Relaxed structures from a DFT study of Co at the Σ5 (310)[001] symmetric tilt grain boundary in fcc Cu

They can include metastable forms and reference structures, such as a clean host or a free molecule. Learned potentials proposed many of the starting structures, and made any amorphous part.

A slab (CoCu159, net moment 2 μB), relaxed in r2SCAN with the first 24 atoms held:
160
Lattice="7.1513 5.6536 0 -7.1513 5.6536 0 0 0 35.08" pbc="T T F"
Cu -0.896 1.426 16.55
Cu -4.472 7.081 16.55
Cu -0.896 7.08 16.55
Cu 2.679 7.08 16.55
Cu -2.684 3.153 16.962
Cu 0.891 3.153 16.962
Cu -2.684 8.807 16.962
Cu 0.891 8.807 16.962
Cu 0.891 0.918 18.105
Cu -4.472 4.739 18.09
Cu -0.896 4.739 18.09
Cu 2.679 4.74 18.09
Cu -2.684 6.572 18.105
Cu 0.891 6.572 18.105
Cu 4.467 6.572 18.105
Cu -0.896 10.393 18.09
Cu -2.684 3.146 19.253
Cu 0.891 3.147 19.253
Cu -2.684 8.8 19.253
Cu 0.891 8.8 19.253
Cu -0.896 1.416 19.671
Cu -4.472 7.071 19.671
Cu -0.896 7.07 19.671
Cu 2.679 7.07 19.671
Cu -4.462 4.868 6.488
Cu -0.892 4.868 6.488
Cu 2.68 4.873 6.495
Cu -0.884 10.527 6.495
Cu 0.907 0.873 6.997
Co -2.677 6.546 6.974
Cu 0.89 6.526 6.997
Cu 4.474 6.524 6.999
Cu -0.891 2.558 7.475
Cu 2.677 2.566 7.472
Cu -0.88 8.219 7.472
Cu 2.687 8.211 7.475
Cu -2.678 4.228 8.013
Cu 0.893 4.23 8.016
Cu 4.474 4.221 8.004
Cu 0.904 9.884 8.015
Cu -4.463 5.98 8.637
Cu -0.894 5.981 8.637
Cu 2.684 5.98 8.633
Cu 6.263 5.98 8.633
Cu 0.895 2.028 9.191
Cu -2.679 7.684 9.194
Cu 0.899 7.681 9.191
Cu 4.473 7.678 9.192
Cu -4.466 3.707 9.752
Cu -0.893 3.707 9.752
Cu 2.684 3.711 9.751
Cu -0.891 9.364 9.75
Cu -6.255 5.393 10.313
Cu -2.68 5.395 10.309
Cu 0.896 5.393 10.313
Cu 4.472 5.39 10.309
Cu -0.892 1.434 10.883
Cu -4.469 7.091 10.885
Cu -0.891 7.091 10.885
Cu 2.685 7.088 10.883
Cu -2.68 3.132 11.452
Cu 0.896 3.133 11.453
Cu -2.68 8.786 11.456
Cu 0.895 8.786 11.453
Cu -4.467 4.827 12.017
Cu -0.893 4.827 12.017
Cu 2.684 4.827 12.018
Cu -0.893 10.48 12.018
Cu 0.895 0.862 12.578
Cu -2.681 6.516 12.578
Cu 0.895 6.516 12.578
Cu 4.471 6.515 12.578
Cu -0.893 2.562 13.144
Cu 2.682 2.562 13.145
Cu -0.893 8.216 13.145
Cu 2.682 8.215 13.144
Cu -2.683 4.26 13.718
Cu 0.893 4.261 13.718
Cu 4.469 4.261 13.72
Cu 0.894 9.914 13.718
Cu -4.471 5.954 14.284
Cu -0.896 5.954 14.284
Cu 2.68 5.954 14.284
Cu 6.256 5.954 14.284
Cu 0.892 1.977 14.824
Cu -2.684 7.63 14.825
Cu 0.892 7.63 14.824
Cu 4.468 7.63 14.824
Cu -4.472 3.717 15.403
Cu -0.897 3.717 15.403
Cu 2.679 3.718 15.404
Cu -0.896 9.371 15.404
Cu -6.259 5.379 16.005
Cu -2.684 5.379 16.005
Cu 0.892 5.379 16.006
Cu 4.468 5.379 16.006
Cu -6.26 5.373 20.2
Cu -2.685 5.373 20.199
Cu 0.891 5.373 20.2
Cu 4.467 5.373 20.2
Cu -4.472 3.713 20.801
Cu -0.897 3.713 20.801
Cu 2.679 3.713 20.801
Cu -0.897 9.366 20.802
Cu 0.892 1.97 21.392
Cu -2.683 7.623 21.393
Cu 0.892 7.623 21.393
Cu 4.468 7.623 21.392
Cu -4.47 5.944 21.932
Cu -0.894 5.944 21.932
Cu 2.682 5.944 21.932
Cu 6.257 5.944 21.932
Cu -2.682 4.255 22.488
Cu 0.894 4.255 22.488
Cu 4.47 4.255 22.488
Cu 0.894 9.909 22.488
Cu -0.894 2.56 23.066
Cu 2.682 2.56 23.066
Cu -0.894 8.213 23.066
Cu 2.682 8.213 23.066
Cu 0.894 0.859 23.637
Cu -2.682 6.513 23.637
Cu 0.894 6.513 23.637
Cu 4.469 6.513 23.636
Cu -4.47 4.822 24.195
Cu -0.895 4.822 24.195
Cu 2.681 4.822 24.195
Cu -0.894 10.475 24.195
Cu -2.682 3.127 24.762
Cu 0.894 3.127 24.762
Cu -2.682 8.78 24.762
Cu 0.893 8.78 24.762
Cu -0.894 1.441 25.332
Cu -4.469 7.094 25.332
Cu -0.894 7.094 25.332
Cu 2.682 7.094 25.332
Cu -6.257 5.412 25.892
Cu -2.682 5.412 25.892
Cu 0.894 5.412 25.892
Cu 4.47 5.412 25.892
Cu -4.468 3.712 26.442
Cu -0.892 3.712 26.442
Cu 2.683 3.712 26.442
Cu -0.892 9.366 26.442
Cu 0.896 1.958 27.066
Cu -2.679 7.611 27.066
Cu 0.897 7.611 27.067
Cu 4.472 7.611 27.066
Cu -4.468 5.944 27.606
Cu -0.892 5.944 27.606
Cu 2.684 5.944 27.606
Cu 6.259 5.944 27.606
Cu -2.679 4.256 28.079
Cu 0.896 4.256 28.079
Cu 4.472 4.256 28.079
Cu 0.897 9.91 28.079
Cu -0.892 2.603 28.58
Cu 2.684 2.603 28.58
Cu -0.892 8.257 28.58
Cu 2.684 8.257 28.58

A slab (CoCu160, net moment 2 μB), relaxed in r2SCAN with the first 24 atoms held:
161
Lattice="7.1513 5.6536 0 -7.1513 5.6536 0 0 0 35.08" pbc="T T F"
Cu -0.896 1.426 16.55
Cu -4.472 7.081 16.55
Cu -0.896 7.08 16.55
Cu 2.679 7.08 16.55
Cu -2.684 3.153 16.962
Cu 0.891 3.153 16.962
Cu -2.684 8.807 16.962
Cu 0.891 8.807 16.962
Cu 0.891 0.918 18.105
Cu -4.472 4.739 18.09
Cu -0.896 4.739 18.09
Cu 2.679 4.74 18.09
Cu -2.684 6.572 18.105
Cu 0.891 6.572 18.105
Cu 4.467 6.572 18.105
Cu -0.896 10.393 18.09
Cu -2.684 3.146 19.253
Cu 0.891 3.147 19.253
Cu -2.684 8.8 19.253
Cu 0.891 8.8 19.253
Cu -0.896 1.416 19.671
Cu -4.472 7.071 19.671
Cu -0.896 7.07 19.671
Cu 2.679 7.07 19.671
Cu -4.465 4.873 6.498
Cu -0.889 4.873 6.497
Cu 2.686 4.872 6.496
Cu -0.889 10.526 6.497
Cu 0.899 0.872 7
Cu -2.677 6.526 7.001
Cu 0.899 6.526 7
Cu 4.474 6.525 7.001
Cu -0.889 2.559 7.477
Cu 2.686 2.559 7.477
Cu -0.889 8.213 7.477
Cu 2.686 8.213 7.477
Cu -2.677 4.225 8.012
Cu 0.898 4.225 8.011
Cu 4.474 4.225 8.012
Cu 0.898 9.879 8.012
Cu -4.466 5.981 8.636
Cu -0.89 5.98 8.636
Cu 2.686 5.98 8.635
Cu 6.261 5.98 8.636
Cu 0.897 2.027 9.193
Cu -2.679 7.68 9.193
Cu 0.897 7.68 9.193
Cu 4.473 7.68 9.193
Cu -0.891 3.708 9.75
Cu 2.684 3.709 9.75
Cu -4.467 3.708 9.75
Cu -0.891 9.362 9.75
Cu -6.255 5.392 10.312
Cu -2.68 5.392 10.312
Cu 0.896 5.391 10.311
Cu 4.472 5.391 10.312
Cu -0.891 1.435 10.884
Cu -4.467 7.089 10.884
Cu -0.892 7.089 10.884
Cu 2.684 7.089 10.884
Cu -2.68 3.131 11.454
Cu 0.896 3.132 11.454
Cu -2.68 8.785 11.454
Cu 0.896 8.785 11.454
Cu -4.468 4.826 12.017
Cu -0.892 4.826 12.017
Cu 2.683 4.826 12.017
Cu -0.892 10.48 12.017
Cu 0.895 0.862 12.579
Cu -2.68 6.515 12.578
Cu 0.895 6.515 12.578
Cu 4.471 6.515 12.578
Cu -0.893 2.562 13.145
Cu 2.682 2.562 13.145
Cu -0.893 8.215 13.145
Cu 2.683 8.215 13.144
Cu -2.682 4.261 13.719
Cu 0.893 4.261 13.718
Cu 4.469 4.26 13.718
Cu 0.893 9.914 13.718
Cu -4.471 5.954 14.284
Cu -0.895 5.953 14.284
Cu 2.68 5.954 14.284
Cu 6.256 5.954 14.284
Cu 0.892 1.977 14.825
Cu -2.683 7.63 14.824
Cu 0.892 7.63 14.824
Cu 4.468 7.63 14.824
Cu -4.472 3.717 15.404
Cu -0.896 3.717 15.404
Cu 2.679 3.717 15.404
Cu -0.896 9.371 15.403
Cu -6.259 5.379 16.005
Cu -2.684 5.379 16.006
Cu 0.893 5.379 16.006
Cu 4.467 5.379 16.006
Cu -6.26 5.373 20.202
Cu -2.686 5.373 20.2
Cu 0.891 5.373 20.201
Cu 4.468 5.373 20.2
Cu -4.474 3.712 20.803
Cu -0.897 3.713 20.801
Cu 2.68 3.713 20.799
Cu -0.895 9.366 20.802
Cu 0.892 1.969 21.39
Cu -2.682 7.623 21.392
Cu 0.892 7.623 21.394
Cu 4.466 7.623 21.392
Cu -4.47 5.945 21.934
Cu -0.895 5.945 21.929
Cu 2.681 5.945 21.929
Cu 6.256 5.944 21.934
Cu -2.683 4.255 22.486
Cu 0.893 4.255 22.485
Cu 4.471 4.254 22.487
Cu 0.894 9.909 22.492
Cu -0.896 2.56 23.063
Cu 2.683 2.561 23.063
Cu -0.891 8.212 23.068
Cu 2.679 8.213 23.068
Cu 0.894 0.859 23.634
Cu -2.68 6.512 23.635
Cu 0.894 6.51 23.641
Cu 4.467 6.511 23.636
Cu -4.469 4.82 24.199
Cu -0.894 4.823 24.19
Cu 2.68 4.823 24.19
Cu -0.896 10.473 24.198
Cu -2.685 3.125 24.758
Cu 0.894 3.129 24.753
Cu -2.68 8.779 24.758
Cu 0.893 8.778 24.769
Cu -0.902 1.437 25.327
Cu -4.462 7.091 25.326
Cu -0.891 7.091 25.334
Cu 2.679 7.09 25.334
Cu -6.258 5.4 25.889
Cu -2.68 5.408 25.892
Cu 0.893 5.403 25.903
Cu 4.467 5.408 25.892
Cu -4.472 3.71 26.448
Cu -0.9 3.718 26.441
Cu 2.689 3.717 26.442
Cu -0.89 9.363 26.449
Cu 0.895 2.005 26.989
Cu -2.674 7.618 27.06
Cu 0.896 7.616 27.073
Cu 4.465 7.618 27.059
Cu -4.429 5.936 27.618
Cu -0.892 5.944 27.611
Cu 2.683 5.944 27.611
Cu 6.218 5.934 27.618
Cu -2.667 4.249 28.085
Cu 0.895 4.25 28.102
Cu 4.458 4.248 28.086
Cu 0.896 9.912 28.134
Cu -0.898 2.584 28.605
Cu 2.687 2.583 28.606
Cu -0.896 8.257 28.59
Cu 2.688 8.258 28.589
Co 0.894 0.906 29.106
